Relaxed structures from a DFT study of these cases:
- the reaction Hf(NMe2)4 → HfC8H24N4(H)* (in which the surface's O-H bond parts, with what it took from the surface in brackets; Hf(NMe2)4 = tetrakis(dimethylamido)hafnium) at a full inhibitor layer of 3-hexyne (bound by hexyne + H* → C6H11*; 2.5 per nm²), less one molecule per cell, on amorphous HfO2 with 6.7 OH per nm²
- tetrakis(dimethylamido)hafnium adsorbed on a full inhibitor layer of 3-hexyne (bound by hexyne + H* → C6H11*; 2.5 per nm²), less one molecule per cell, on amorphous HfO2 with 6.7 OH per nm²
- the reaction O-H* + Hf(NMe2)4 → O-Hf(NMe2)3* + HNMe2 (Hf(NMe2)4 = tetrakis(dimethylamido)hafnium) at a full inhibitor layer of 3-hexyne (bound by hexyne + H* → C6H11*; 2.5 per nm²) on amorphous HfO2 with 6.7 OH per nm²
- the reaction O-[C6H11]* + Hf(NMe2)4 → O-Hf(NMe2)3* + [C6H11]NMe2 (Hf(NMe2)4 = tetrakis(dimethylamido)hafnium) at a full inhibitor layer of 3-hexyne (bound by hexyne + H* → C6H11*; 2.5 per nm²), less one molecule per cell, on amorphous HfO2 with 6.7 OH per nm²
- the reaction O-H* + Hf(NMe2)4 → O-Hf(NMe2)3* + HNMe2 (Hf(NMe2)4 = tetrakis(dimethylamido)hafnium) at a full inhibitor layer of 3-hexyne (bound by hexyne + H* → C6H11*; 2.5 per nm²), less one molecule per cell, on amorphous HfO2 with 6.7 OH per nm²
- the reaction Hf(NMe2)4 → HfC8H24N4(H)* (in which the surface's O-H bond parts, with what it took from the surface in brackets; Hf(NMe2)4 = tetrakis(dimethylamido)hafnium) at a full inhibitor layer of 3-hexyne (bound by hexyne + H* → C6H11*; 2.5 per nm²) on amorphous HfO2 with 6.7 OH per nm²
- tetrakis(dimethylamido)hafnium adsorbed on a full inhibitor layer of 3-hexyne (bound by hexyne + H* → C6H11*; 2.5 per nm²) on amorphous HfO2 with 6.7 OH per nm²
- the reaction O-[C6H11]* + Hf(NMe2)4 → O-Hf(NMe2)3* + [C6H11]NMe2 (Hf(NMe2)4 = tetrakis(dimethylamido)hafnium) at a full inhibitor layer of 3-hexyne (bound by hexyne + H* → C6H11*; 2.5 per nm²) on amorphous HfO2 with 6.7 OH per nm²

They can include metastable forms and reference structures, such as a clean host or a free molecule. Learned potentials proposed many of the starting structures, and made any amorphous part.

A slab (C26H68Hf29N4O63), relaxed in r2SCAN+rVV10 with the first 49 atoms held:
190
Lattice="11.0452 0 0 -0.3012 10.8186 0 0 0 35" pbc="T T F"
H 3.936 6.808 6
O 4.147 7.473 6.655
H 0.503 1.544 7.021
H 2.618 3.776 7.005
O 1.034 0.885 7.479
O 1.971 3.436 7.627
H 6.892 8.544 7.691
O 1.544 9.102 7.869
O 9.528 8.735 8.066
Hf 3.057 7.979 8.209
H 4.377 10.627 8.22
O 2.018 6.307 8.3
O 4.565 9.685 8.311
O 6.901 8.257 8.61
Hf -0.088 9.996 8.559
O 10.165 4.413 8.75
Hf 2.333 1.742 8.914
O 4.261 1.958 8.916
Hf 1.026 4.792 8.981
H 6.879 6.044 8.958
O 9.872 0.572 9.287
O 6.962 5.309 9.578
O 7.571 2.533 9.751
Hf 8.725 8.243 9.782
O 1.72 0.124 9.932
Hf 5.617 9.168 10.042
O 1.548 3.061 10.13
Hf 8.717 4.309 10.109
O 3.958 7.954 10.117
Hf 5.618 2.347 10.356
O 9.403 6.454 10.389
O 10.53 9.066 10.431
O 5.564 0.263 10.567
Hf 8.797 1.012 10.78
O 7.66 9.826 10.836
O 0.983 5.385 10.872
O 5.046 4.194 10.951
O 6.887 7.56 10.973
O 9.74 2.813 11.216
Hf 6.206 5.764 11.69
O 1.466 8.172 11.661
Hf 0.733 10.249 11.7
Hf -0.152 6.857 11.828
Hf 0.517 3.438 11.92
O 7.726 4.499 11.956
O 4.279 2.079 12.061
O 6.846 1.814 12.203
Hf 3.387 7.977 12.179
O 5.192 9.052 12.168
O 10.006 0.172 12.224
O 1.018 1.513 12.378
O 4.137 6.126 12.373
Hf 5.186 0.318 12.637
O 10.309 5.042 12.627
O 2.79 10.178 12.557
Hf 4.019 3.934 12.773
O 9.396 8.106 12.782
Hf 7.36 8.685 12.774
O 2.053 4.071 13.237
O 5.775 4.376 13.54
O 6.757 6.882 13.486
O 6.656 10.455 13.537
Hf 7.435 3.199 13.597
O 0.437 9.902 13.741
O 0.388 6.905 13.935
Hf 10.73 1.049 13.975
O 8.799 1.718 14.168
O -0.082 3.126 14.268
O 3.026 8.134 14.264
O 4.38 0.329 14.486
Hf 10.322 5.157 14.605
Hf 10.093 8.596 14.727
Hf 2.282 10.138 14.71
O 3.847 3.053 14.772
O 8.341 4.716 14.775
O 7.936 8.753 14.842
O 6.475 2.017 15.022
O 1.524 1.185 15.098
Hf 1.869 3.189 15.149
H 5.548 4.959 15.133
Hf 7.84 0.217 15.17
Hf 7.414 6.625 15.421
O 9.566 10.547 15.358
Hf 1.929 6.972 15.477
O 9.505 6.82 15.636
O 1.034 5.018 15.715
O 0.987 8.652 15.93
Hf 4.773 1.636 16.021
O 5.757 5.463 15.953
H 8.818 2.388 16.296
O 3.132 10.728 16.611
O 6.394 0.214 16.667
O 3.254 6.309 16.765
H 7.45 4.381 16.861
O 2.952 2.95 17.103
O 6.87 7.613 17.053
H 10.025 4.343 17.192
H 10.19 1.841 17.277
C 9.222 2.348 17.309
H 5.958 10.267 17.276
H 9.403 8.713 17.372
H 2.539 10.722 17.369
O 5.398 3.018 17.508
H 6.353 3.133 17.672
Hf 4.409 4.945 17.731
C 9.311 3.784 17.823
C 7.976 4.431 17.806
H 0.113 7.182 17.764
H 8.542 1.764 17.937
H 4.77 8.797 17.951
H 0.664 3.486 18.054
H 0.948 5.647 18.12
H 8.748 10.17 18.125
C 6.776 8.271 18.199
C 2.429 2.444 18.293
C 9.11 9.158 18.323
H 1.215 9.18 18.394
H 4.074 1.051 18.526
C 0.585 6.581 18.548
H 2.509 7.099 18.513
C 5.651 8.922 18.58
C 1.205 2.795 18.689
H 9.741 3.798 18.824
O 6.075 5.389 18.799
C 7.328 4.955 18.873
H 10.004 9.241 18.938
H 8.423 7.265 19.043
C 8.05 8.291 18.992
C 3.314 1.55 19.131
H 6.361 0.925 19.174
N 1.736 7.268 19.16
H 10.865 6.341 19.285
C 1.599 8.721 19.314
O 3.407 5.164 19.371
H 2.678 0.748 19.523
H 9.914 1.219 19.514
H 2.586 9.126 19.542
H 0.362 0.304 19.643
H 7.424 10.805 19.775
C 6.665 0.193 19.926
C 5.531 9.726 19.851
C 0.622 2.424 20.022
H 4.867 2.815 19.959
H 7.866 8.627 20.015
H 4.479 9.983 20.008
C 10.845 1.136 20.071
H 0.941 8.961 20.146
C 7.949 5.019 20.247
H 9.033 5.134 20.167
C 4.015 2.232 20.304
H 0.005 3.255 20.381
H 8.041 2.878 20.61
H 10.401 7.56 20.58
H 1.43 2.346 20.748
H 5.797 9.106 20.709
H 3.341 2.91 20.822
H 7.579 5.911 20.75
H 6.56 0.662 20.907
H 4.378 1.479 21.006
H 5.447 5.853 21.039
Hf 2.564 6.045 21.025
H 10.594 0.881 21.104
C 7.631 3.776 21.079
H 6.553 3.637 21.177
H 6.121 7.415 21.479
C 10.626 7.511 21.642
C 5.381 6.657 21.776
N 4.041 7.201 21.804
N 0.87 6.924 21.922
H 10.552 8.541 22.033
H 8.054 3.86 22.083
H 9.809 6.944 22.121
N 2.462 4.419 22.33
H 0.377 4.267 22.529
H 4.561 4.267 22.504
H 4.665 9.083 22.522
C 3.923 8.301 22.738
H 2.932 8.752 22.676
H 5.695 6.269 22.758
H 1.258 2.768 22.89
C 1.292 3.867 22.972
C 3.649 3.962 23.022
H 3.681 2.863 23.102
C 1.022 6.94 23.375
H 1.971 6.501 23.689
H 0.987 7.97 23.762
H 4.089 7.981 23.778
H 0.216 6.383 23.875
H 1.272 4.097 24.05
H 3.701 4.356 24.051

A slab (C24H61Hf29N3O63), relaxed in r2SCAN+rVV10 with the first 49 atoms held:
180
Lattice="11.0452 0 0 -0.3012 10.8186 0 0 0 35" pbc="T T F"
H 3.936 6.808 6
O 4.147 7.473 6.655
H 0.503 1.544 7.021
H 2.618 3.776 7.005
O 1.034 0.885 7.479
O 1.971 3.436 7.627
H 6.892 8.544 7.691
O 1.544 9.102 7.869
O 9.528 8.735 8.066
Hf 3.057 7.979 8.209
H 4.377 10.627 8.22
O 2.018 6.307 8.3
O 4.565 9.685 8.311
O 6.901 8.257 8.61
Hf -0.088 9.996 8.559
O 10.165 4.413 8.75
Hf 2.333 1.742 8.914
O 4.261 1.958 8.916
Hf 1.026 4.792 8.981
H 6.879 6.044 8.958
O 9.872 0.572 9.287
O 6.962 5.309 9.578
O 7.571 2.533 9.751
Hf 8.725 8.243 9.782
O 1.72 0.124 9.932
Hf 5.617 9.168 10.042
O 1.548 3.061 10.13
Hf 8.717 4.309 10.109
O 3.958 7.954 10.117
Hf 5.618 2.347 10.356
O 9.403 6.454 10.389
O 10.53 9.066 10.431
O 5.564 0.263 10.567
Hf 8.797 1.012 10.78
O 7.66 9.826 10.836
O 0.983 5.385 10.872
O 5.046 4.194 10.951
O 6.887 7.56 10.973
O 9.74 2.813 11.216
Hf 6.206 5.764 11.69
O 1.466 8.172 11.661
Hf 0.733 10.249 11.7
Hf -0.152 6.857 11.828
Hf 0.517 3.438 11.92
O 7.726 4.499 11.956
O 4.279 2.079 12.061
O 6.846 1.814 12.203
Hf 3.387 7.977 12.179
O 5.192 9.052 12.168
O 9.998 0.176 12.23
O 1.015 1.513 12.375
O 4.14 6.125 12.375
Hf 5.185 0.315 12.637
O 10.31 5.042 12.624
O 2.788 10.18 12.553
Hf 4.017 3.934 12.774
O 9.4 8.107 12.782
Hf 7.366 8.689 12.769
O 2.053 4.073 13.246
O 5.777 4.368 13.536
O 6.758 6.884 13.481
O 6.662 10.456 13.53
Hf 7.441 3.19 13.596
O 0.435 9.908 13.739
O 0.387 6.903 13.936
Hf 10.731 1.053 13.979
O 8.804 1.723 14.196
O -0.08 3.131 14.265
O 3.006 8.137 14.26
O 4.382 0.307 14.488
Hf 10.316 5.156 14.603
Hf 10.099 8.603 14.732
Hf 2.274 10.131 14.715
O 3.849 3.057 14.784
O 8.341 4.713 14.77
O 7.941 8.76 14.837
O 6.47 1.997 15.006
O 1.525 1.196 15.099
H 5.596 4.933 15.068
Hf 7.839 0.207 15.172
Hf 1.865 3.2 15.159
Hf 7.421 6.632 15.406
O 9.57 10.55 15.364
Hf 1.908 6.971 15.48
O 9.5 6.825 15.635
O 1.004 5.016 15.736
O 5.799 5.409 15.912
O 0.981 8.67 15.928
Hf 4.772 1.615 16.012
H 8.686 2.363 16.437
O 3.293 6.233 16.634
O 3.12 10.743 16.619
O 6.393 0.199 16.671
H 7.467 4.423 16.864
O 6.776 7.623 16.997
O 2.972 2.955 17.119
H 10.013 4.346 17.174
H 10.144 1.86 17.31
H 9.258 8.711 17.332
H 5.934 10.247 17.27
C 9.182 2.369 17.411
H 2.516 10.75 17.368
O 5.439 2.987 17.483
H 6.394 3.107 17.638
Hf 4.446 4.907 17.593
C 9.309 3.83 17.847
C 7.977 4.482 17.817
H 4.644 8.749 17.909
H 8.562 1.813 18.12
H 0.649 3.416 18.061
H 0.943 6.076 18.109
H 8.564 10.156 18.078
H 0.428 7.777 18.202
C 6.656 8.245 18.162
C 2.448 2.427 18.299
C 8.962 9.158 18.28
C 5.518 8.866 18.547
H 4.151 1.113 18.573
H 10.346 6.48 18.622
C 1.201 2.714 18.675
C 0.353 6.795 18.687
H 9.763 3.898 18.835
O 6.034 5.394 18.773
C 7.291 4.98 18.873
H 9.86 9.269 18.882
H 8.312 7.25 18.996
C 7.925 8.27 18.958
C 3.351 1.571 19.157
O 3.391 5.048 19.234
H 6.233 0.824 19.271
H 10.174 0.77 19.262
H 0.72 0.092 19.545
H 2.751 0.737 19.534
C -0.006 0.819 19.917
C 5.37 9.605 19.854
H 7.273 10.678 19.87
C 6.511 0.063 20.003
C 0.586 2.229 19.959
H 4.785 2.948 20.026
H 7.739 8.592 19.984
H 4.315 9.853 19.995
N 0.827 6.819 20.056
H 8.955 5.227 20.203
H 10.846 2.926 20.263
C 7.877 5.046 20.262
C 3.984 2.286 20.352
H 8.069 2.902 20.573
Hf 2.483 5.892 20.727
H 0.075 8.707 20.687
H 5.613 8.937 20.686
H 1.326 2.281 20.76
H 7.437 5.904 20.774
H 10.726 0.5 20.915
H 3.247 2.888 20.878
H 10.015 7.34 20.924
C 0.028 7.639 20.942
H 6.386 0.495 20.999
H 4.399 1.553 21.045
C 7.621 3.77 21.065
H 6.551 3.578 21.164
H 5.246 5.704 21.346
H 10.757 4.845 21.825
N 3.745 7.106 21.779
H 5.859 7.288 21.803
C 5.062 6.556 22.011
H 0.375 7.533 21.977
H 8.045 3.848 22.068
N 1.767 4.609 22.173
H 2.48 8.656 22.407
H 4.2 9.047 22.482
H 0.142 3.325 22.627
C 0.39 4.397 22.555
C 3.466 8.239 22.627
H 3.711 4.209 22.883
H 5.198 6.22 23.053
H 2.534 2.94 23.234
C 2.665 4.031 23.151
H 0.167 4.839 23.54
H 3.491 7.972 23.696
H 2.507 4.454 24.155

A slab (C18H44Hf28O63), relaxed in r2SCAN+rVV10 with the first 49 atoms held:
153
Lattice="11.0452 0 0 -0.3012 10.8186 0 0 0 30" pbc="T T F"
H 3.936 6.808 6
O 4.147 7.473 6.655
H 0.503 1.544 7.021
H 2.618 3.776 7.005
O 1.034 0.885 7.479
O 1.971 3.436 7.627
H 6.892 8.544 7.691
O 1.544 9.102 7.87
O 9.528 8.735 8.066
Hf 3.057 7.979 8.209
H 4.377 10.627 8.22
O 2.018 6.307 8.3
O 4.565 9.685 8.312
O 6.901 8.257 8.61
Hf -0.088 9.996 8.559
O 10.165 4.413 8.75
Hf 2.333 1.742 8.914
O 4.261 1.958 8.916
Hf 1.026 4.792 8.981
H 6.879 6.044 8.958
O 9.872 0.572 9.287
O 6.962 5.309 9.578
O 7.571 2.533 9.751
Hf 8.725 8.243 9.782
O 1.72 0.124 9.932
Hf 5.617 9.168 10.042
O 1.548 3.061 10.13
Hf 8.717 4.309 10.109
O 3.958 7.954 10.117
Hf 5.618 2.347 10.356
O 9.403 6.454 10.389
O 10.53 9.066 10.431
O 5.564 0.263 10.567
Hf 8.797 1.012 10.78
O 7.66 9.826 10.836
O 0.983 5.385 10.872
O 5.046 4.194 10.951
O 6.887 7.56 10.973
O 9.74 2.813 11.216
Hf 6.206 5.764 11.69
O 1.466 8.172 11.661
Hf 0.733 10.249 11.7
Hf -0.152 6.857 11.828
Hf 0.517 3.438 11.92
O 7.726 4.499 11.956
O 4.279 2.079 12.061
O 6.846 1.814 12.203
Hf 3.387 7.977 12.179
O 5.192 9.052 12.168
O 9.957 0.172 12.268
O 0.987 1.486 12.341
O 4.176 6.12 12.348
Hf 5.168 0.3 12.638
O 10.291 5.044 12.6
O 2.787 10.185 12.558
Hf 7.387 8.698 12.749
Hf 4.04 3.964 12.807
O 9.411 8.103 12.797
O 2.077 3.96 13.144
O 6.759 6.89 13.472
O 6.706 10.467 13.486
Hf 7.488 3.145 13.586
O 5.806 4.317 13.59
O 0.448 9.911 13.735
O 0.399 6.88 13.923
Hf 10.785 1.067 13.988
O -0.065 3.16 14.209
O 8.863 1.751 14.288
O 3.002 8.105 14.256
O 4.476 0.048 14.538
Hf 10.238 5.163 14.584
Hf 10.149 8.615 14.75
O 8.281 4.722 14.812
O 7.935 8.771 14.85
Hf 2.255 10.084 14.765
H 5.753 4.932 14.882
O 6.521 1.901 14.982
O 3.893 2.852 14.983
Hf 7.899 0.163 15.148
O 1.568 1.239 15.052
Hf 1.852 3.346 15.113
O 3.183 5.214 15.093
Hf 7.453 6.668 15.377
Hf 1.908 6.818 15.404
O 9.618 10.539 15.401
O 9.488 6.846 15.605
O 0.76 5.05 15.813
O 5.836 5.367 15.817
O 0.985 8.637 15.884
Hf 4.88 1.408 15.983
O 3.088 10.791 16.7
O 6.57 0.141 16.753
Hf 4.193 4.747 16.831
O 6.96 7.488 17.097
H 0.898 1.411 17.244
O 2.448 3.472 17.191
H 9.292 3.629 17.167
O 3.006 6.511 17.215
H 6.119 10.167 17.323
H 2.761 0.217 17.392
O 5.003 2.848 17.508
H 7.082 4.283 17.535
H 4.726 8.532 17.534
H 9.657 5.271 17.722
H 9.37 8.301 17.756
C 9.58 4.227 18.04
H 3.167 7.009 18.022
H 5.738 2.984 18.133
C 1.132 1.811 18.229
C 6.636 8.115 18.219
C 1.953 2.869 18.313
H 10.567 3.893 18.348
H 8.777 9.877 18.306
C 5.411 8.667 18.37
C 7.184 4.445 18.606
O 5.016 5.375 18.588
C 9 8.854 18.622
H 0.933 9.967 18.896
H 1.518 5.45 19.008
H 10.498 0.894 19.149
C 8.534 4.072 19.141
C 6.154 5.06 19.231
C 7.765 8.169 19.208
C 0.495 1.125 19.397
H 2.811 8.494 19.36
H 9.804 8.895 19.357
H 4.488 10.303 19.402
H 8.546 3.032 19.496
H 3.432 3.782 19.499
H 8.025 7.137 19.466
C 2.371 3.535 19.588
C 4.822 9.276 19.604
C 0.924 10.648 19.752
C 1.573 4.808 19.889
H 2.262 0.045 20.021
H 8.812 4.685 20.004
C 3.62 8.462 20.096
H 7.453 8.669 20.125
H 0.553 4.568 20.191
H 0.46 1.783 20.269
H 3.9 7.418 20.255
H 2.287 2.834 20.421
H 5.567 9.347 20.4
H 0.457 10.126 20.591
H 2.037 5.376 20.698
C 6.176 5.466 20.677
H 5.956 6.538 20.719
H 3.213 8.859 21.029
H 7.18 5.327 21.08
H 4.149 4.912 21.213
H 5.335 3.635 21.494
C 5.168 4.714 21.543
H 5.249 5.023 22.587

A slab (C26H68Hf29N4O63), relaxed in r2SCAN+rVV10 with the first 49 atoms held:
190
Lattice="11.0452 0 0 -0.3012 10.8186 0 0 0 35" pbc="T T F"
H 3.936 6.808 6
O 4.147 7.473 6.655
H 0.503 1.544 7.021
H 2.618 3.776 7.005
O 1.034 0.885 7.479
O 1.971 3.436 7.627
H 6.892 8.544 7.691
O 1.544 9.102 7.869
O 9.528 8.735 8.066
Hf 3.057 7.979 8.209
H 4.377 10.627 8.22
O 2.018 6.307 8.3
O 4.565 9.685 8.311
O 6.901 8.257 8.61
Hf -0.088 9.996 8.559
O 10.165 4.413 8.75
Hf 2.333 1.742 8.914
O 4.261 1.958 8.916
Hf 1.026 4.792 8.981
H 6.879 6.044 8.958
O 9.872 0.572 9.287
O 6.962 5.309 9.578
O 7.571 2.533 9.751
Hf 8.725 8.243 9.782
O 1.72 0.124 9.932
Hf 5.617 9.168 10.042
O 1.548 3.061 10.13
Hf 8.717 4.309 10.109
O 3.958 7.954 10.117
Hf 5.618 2.347 10.356
O 9.403 6.454 10.389
O 10.53 9.066 10.431
O 5.564 0.263 10.567
Hf 8.797 1.012 10.78
O 7.66 9.826 10.836
O 0.983 5.385 10.872
O 5.046 4.194 10.951
O 6.887 7.56 10.973
O 9.74 2.813 11.216
Hf 6.206 5.764 11.69
O 1.466 8.172 11.661
Hf 0.733 10.249 11.7
Hf -0.152 6.857 11.828
Hf 0.517 3.438 11.92
O 7.726 4.499 11.956
O 4.279 2.079 12.061
O 6.846 1.814 12.203
Hf 3.387 7.977 12.179
O 5.192 9.052 12.168
O 9.976 0.174 12.261
O 1.006 1.496 12.36
O 4.184 6.129 12.361
Hf 5.146 0.298 12.648
O 10.281 5.045 12.589
O 2.784 10.188 12.561
Hf 7.388 8.699 12.739
Hf 4.035 3.941 12.829
O 9.416 8.108 12.8
O 2.059 4.047 13.143
O 6.776 6.886 13.467
O 6.714 10.471 13.461
Hf 7.478 3.156 13.582
O 5.801 4.33 13.625
O 0.458 9.916 13.742
O 0.405 6.88 13.917
Hf 10.786 1.069 13.994
O -0.058 3.164 14.202
O 8.866 1.758 14.278
O 3.008 8.1 14.259
O 4.486 0.021 14.547
Hf 10.245 5.168 14.57
Hf 10.164 8.621 14.746
O 3.816 2.749 14.756
O 8.285 4.742 14.823
O 7.928 8.768 14.844
Hf 2.275 10.093 14.772
H 5.733 4.994 14.949
O 6.542 1.907 14.992
Hf 7.881 0.168 15.122
O 1.533 1.229 15.105
Hf 1.859 3.345 15.095
O 3.208 5.159 15.2
Hf 7.476 6.686 15.362
Hf 1.925 6.804 15.399
O 9.603 10.538 15.402
O 9.506 6.854 15.608
O 0.753 5.057 15.809
O 5.831 5.458 15.868
O 0.993 8.621 15.889
Hf 4.859 1.516 15.968
O 3.393 0.044 16.732
O 6.527 0.09 16.719
Hf 4.235 4.763 16.941
O 7.091 7.527 17.136
O 2.386 3.509 17.211
H 6.046 10.097 17.228
H 2.707 0.357 17.338
H 0.884 1.395 17.316
O 4.965 2.956 17.34
O 2.954 6.567 17.251
H 9.045 3.464 17.416
H 9.547 5.15 17.561
H 6.987 4.389 17.71
H 9.563 8.195 17.783
H 4.784 8.303 17.859
H 3.014 7.138 18.019
C 9.447 4.21 18.11
H 8.933 9.798 18.159
C 1.051 1.879 18.277
C 1.829 2.979 18.315
C 6.797 8.047 18.305
H 7.513 1.394 18.391
H 10.442 3.888 18.4
C 5.545 8.451 18.621
C 9.181 8.823 18.589
C 7.108 4.608 18.765
O 4.89 5.41 18.813
H 1.276 5.592 18.817
H 5.022 0.738 19.006
H 10.388 0.938 19.09
C 7.966 8.17 19.244
C 8.498 4.399 19.291
H 9.986 8.963 19.312
H 3.221 9.677 19.258
C 6.044 5.145 19.409
C 7.475 1.175 19.457
C 0.293 1.343 19.455
H 0.955 10.223 19.549
H 7.283 0.112 19.587
H 6.41 2.913 19.625
C 2.129 3.744 19.578
H 3.191 4.01 19.553
H 8.245 7.164 19.575
H 4.325 2.201 19.698
C 1.324 5.036 19.754
C 5.035 1.397 19.873
H 8.435 1.431 19.91
H 8.836 5.244 19.907
H 3.062 8.031 19.869
H 8.57 3.528 19.962
C 5.072 8.825 19.997
C 3.56 8.991 20.039
N 6.39 1.97 20.09
H 0.034 2.156 20.144
H 0.302 4.83 20.075
H 7.657 8.726 20.133
C 1.028 0.24 20.215
H 1.978 3.095 20.444
H 5.546 9.739 20.375
H 1.792 5.672 20.51
H 1.978 0.612 20.608
H 4.725 0.795 20.743
H 5.353 8.052 20.722
C 6.121 5.48 20.883
H 6.581 6.47 20.999
H 3.21 9.364 21.006
H 4.089 6.171 21.137
H 0.138 10.67 21.053
H 6.824 4.787 21.361
H 4.302 4.476 21.522
C 4.775 5.458 21.593
H 9.578 2.132 21.879
H 9.038 0.082 21.951
H 3.282 2.342 21.982
H 9.843 3.86 22.082
H 8.056 9.284 22.095
Hf 6.559 1.927 22.28
C 9.441 2.964 22.574
C 8.09 10.273 22.569
N 7.058 0.015 22.689
H 4.882 5.702 22.653
H 5.798 8.959 22.802
N 8.042 3.141 22.92
C 3.47 2.378 23.055
N 4.883 2.264 23.331
H 8.224 5.206 23.305
H 3.061 3.326 23.431
C 5.866 9.901 23.361
H 4.859 10.315 23.443
H 2.905 1.56 23.525
H 10.055 2.759 23.463
H 8.571 10.155 23.551
C 7.859 4.289 23.787
H 6.802 4.439 24.019
H 6.224 9.662 24.373
H 8.406 4.171 24.733
C 5.173 2.261 24.756
H 6.246 2.117 24.939
H 4.886 3.209 25.234
H 4.645 1.446 25.271

A slab (C26H68Hf29N4O63), relaxed in r2SCAN+rVV10 with the first 49 atoms held:
190
Lattice="11.0452 0 0 -0.3012 10.8186 0 0 0 35" pbc="T T F"
H 3.936 6.808 6
O 4.147 7.473 6.655
H 0.503 1.544 7.021
H 2.618 3.776 7.005
O 1.034 0.885 7.479
O 1.971 3.436 7.627
H 6.892 8.544 7.691
O 1.544 9.102 7.869
O 9.528 8.735 8.066
Hf 3.057 7.979 8.209
H 4.377 10.627 8.22
O 2.018 6.307 8.3
O 4.565 9.685 8.311
O 6.901 8.257 8.61
Hf -0.088 9.996 8.559
O 10.165 4.413 8.75
Hf 2.333 1.742 8.914
O 4.261 1.958 8.916
Hf 1.026 4.792 8.981
H 6.879 6.044 8.958
O 9.872 0.572 9.287
O 6.962 5.309 9.578
O 7.571 2.533 9.751
Hf 8.725 8.243 9.782
O 1.72 0.124 9.932
Hf 5.617 9.168 10.042
O 1.548 3.061 10.13
Hf 8.717 4.309 10.109
O 3.958 7.954 10.117
Hf 5.618 2.347 10.356
O 9.403 6.454 10.389
O 10.53 9.066 10.431
O 5.564 0.263 10.567
Hf 8.797 1.012 10.78
O 7.66 9.826 10.836
O 0.983 5.385 10.872
O 5.046 4.194 10.951
O 6.887 7.56 10.973
O 9.74 2.813 11.216
Hf 6.206 5.764 11.69
O 1.466 8.172 11.661
Hf 0.733 10.249 11.7
Hf -0.152 6.857 11.828
Hf 0.517 3.438 11.92
O 7.726 4.499 11.956
O 4.279 2.079 12.061
O 6.846 1.814 12.203
Hf 3.387 7.977 12.179
O 5.192 9.052 12.168
O 9.978 0.175 12.258
O 1.008 1.496 12.357
O 4.182 6.13 12.36
O 10.279 5.044 12.585
O 2.785 10.187 12.564
Hf 5.149 0.3 12.65
Hf 7.384 8.698 12.742
Hf 4.035 3.941 12.829
O 9.412 8.11 12.802
O 2.06 4.05 13.147
O 6.771 6.882 13.465
O 6.718 10.473 13.456
Hf 7.476 3.157 13.578
O 5.801 4.333 13.621
O 0.459 9.915 13.741
O 0.409 6.876 13.913
Hf 10.788 1.07 13.991
O -0.056 3.165 14.197
O 8.867 1.764 14.279
O 3.008 8.095 14.265
O 4.492 0.009 14.551
Hf 10.247 5.167 14.564
Hf 10.16 8.622 14.745
O 3.816 2.744 14.76
O 8.288 4.734 14.823
Hf 2.276 10.089 14.771
O 7.91 8.763 14.858
O 6.528 1.914 14.969
H 5.724 4.97 14.97
Hf 7.88 0.18 15.117
O 1.529 1.231 15.103
Hf 1.861 3.344 15.098
O 3.214 5.152 15.216
Hf 7.471 6.664 15.352
Hf 1.922 6.797 15.406
O 9.6 10.537 15.393
O 9.501 6.855 15.588
O 0.75 5.055 15.805
O 5.831 5.428 15.886
O 0.989 8.615 15.892
Hf 4.861 1.507 15.97
O 3.378 0.043 16.721
O 6.548 0.143 16.721
Hf 4.23 4.755 16.966
O 2.372 3.516 17.226
O 7.102 7.426 17.164
H 6.055 10.125 17.199
H 2.695 0.364 17.325
H 0.74 1.492 17.28
O 2.921 6.53 17.274
O 4.956 2.939 17.36
H 4.75 8.303 17.414
H 9.171 3.895 17.471
H 9.357 5.644 17.619
H 9.38 8.37 17.749
H 6.955 4.193 17.997
H 8.771 10.003 18.021
H 3.002 7.083 18.052
C 9.464 4.699 18.153
C 6.675 8.154 18.17
C 5.397 8.593 18.24
C 0.991 1.903 18.256
C 1.852 2.936 18.324
H 7.045 1.724 18.444
H 10.516 4.563 18.384
C 8.996 9.051 18.509
O 4.897 5.439 18.826
C 7.126 4.682 18.954
H 4.412 10.315 19.028
H 2.693 8.633 19.111
H 1.032 10.145 19.15
H 10.434 0.858 19.169
H 1.482 5.528 19.153
C 7.76 8.447 19.172
H 9.797 9.221 19.231
C 7.419 1.444 19.429
H 4.886 2.089 19.367
C 8.566 4.691 19.39
C 4.729 9.319 19.364
C 0.376 1.238 19.451
H 8.485 1.672 19.491
H 3.341 3.829 19.538
C 6.061 5.358 19.457
H 7.261 0.376 19.569
C 2.284 3.566 19.624
H 8.047 7.499 19.639
C 1.219 0.063 19.948
C 3.481 8.586 19.868
H 8.833 3.813 20.007
C 1.495 4.826 19.989
H 8.792 5.56 20.017
H 7.378 9.093 19.966
H 3.697 7.536 20.083
H 2.221 0.403 20.225
H 6.754 3.205 20.156
H 0.459 4.585 20.239
H 5.425 9.468 20.199
H 0.211 1.956 20.264
C 5.229 1.904 20.392
H 2.207 2.833 20.433
N 6.683 2.204 20.475
H 5.79 7.112 20.607
H 5.054 0.861 20.657
C 6.077 6.073 20.786
H 3.072 9.051 20.77
H 0.476 10.372 20.812
H 1.942 5.331 20.85
H 4.689 2.555 21.078
H 7.089 6.084 21.199
H 4.107 5.383 21.345
H 8.904 9.615 21.256
H 9.631 0.481 21.505
C 5.102 5.457 21.788
C 8.938 10.406 22.011
H 5.407 4.447 22.084
H 9.313 4.923 22.18
H 0.079 3.253 22.339
H 6.884 8.695 22.373
Hf 7.5 1.794 22.498
N 7.621 10.659 22.587
H 7.685 4.487 22.688
H 5.029 6.06 22.697
H 9.669 10.117 22.779
N 9.109 2.932 22.874
C 8.75 4.342 22.919
H 4.974 0.605 22.973
H 10.78 1.675 23.069
C 10.525 2.735 23.1
C 7.031 9.463 23.145
H 3.95 1.952 23.469
H 6.063 9.683 23.596
C 4.856 1.387 23.73
N 6.025 2.25 23.784
H 8.93 4.776 23.913
H 7.675 9.028 23.922
H 10.824 3.128 24.081
H 5.02 3.928 24.578
H 4.68 0.888 24.693
C 5.881 3.279 24.791
H 6.772 3.905 24.835
H 5.727 2.84 25.786
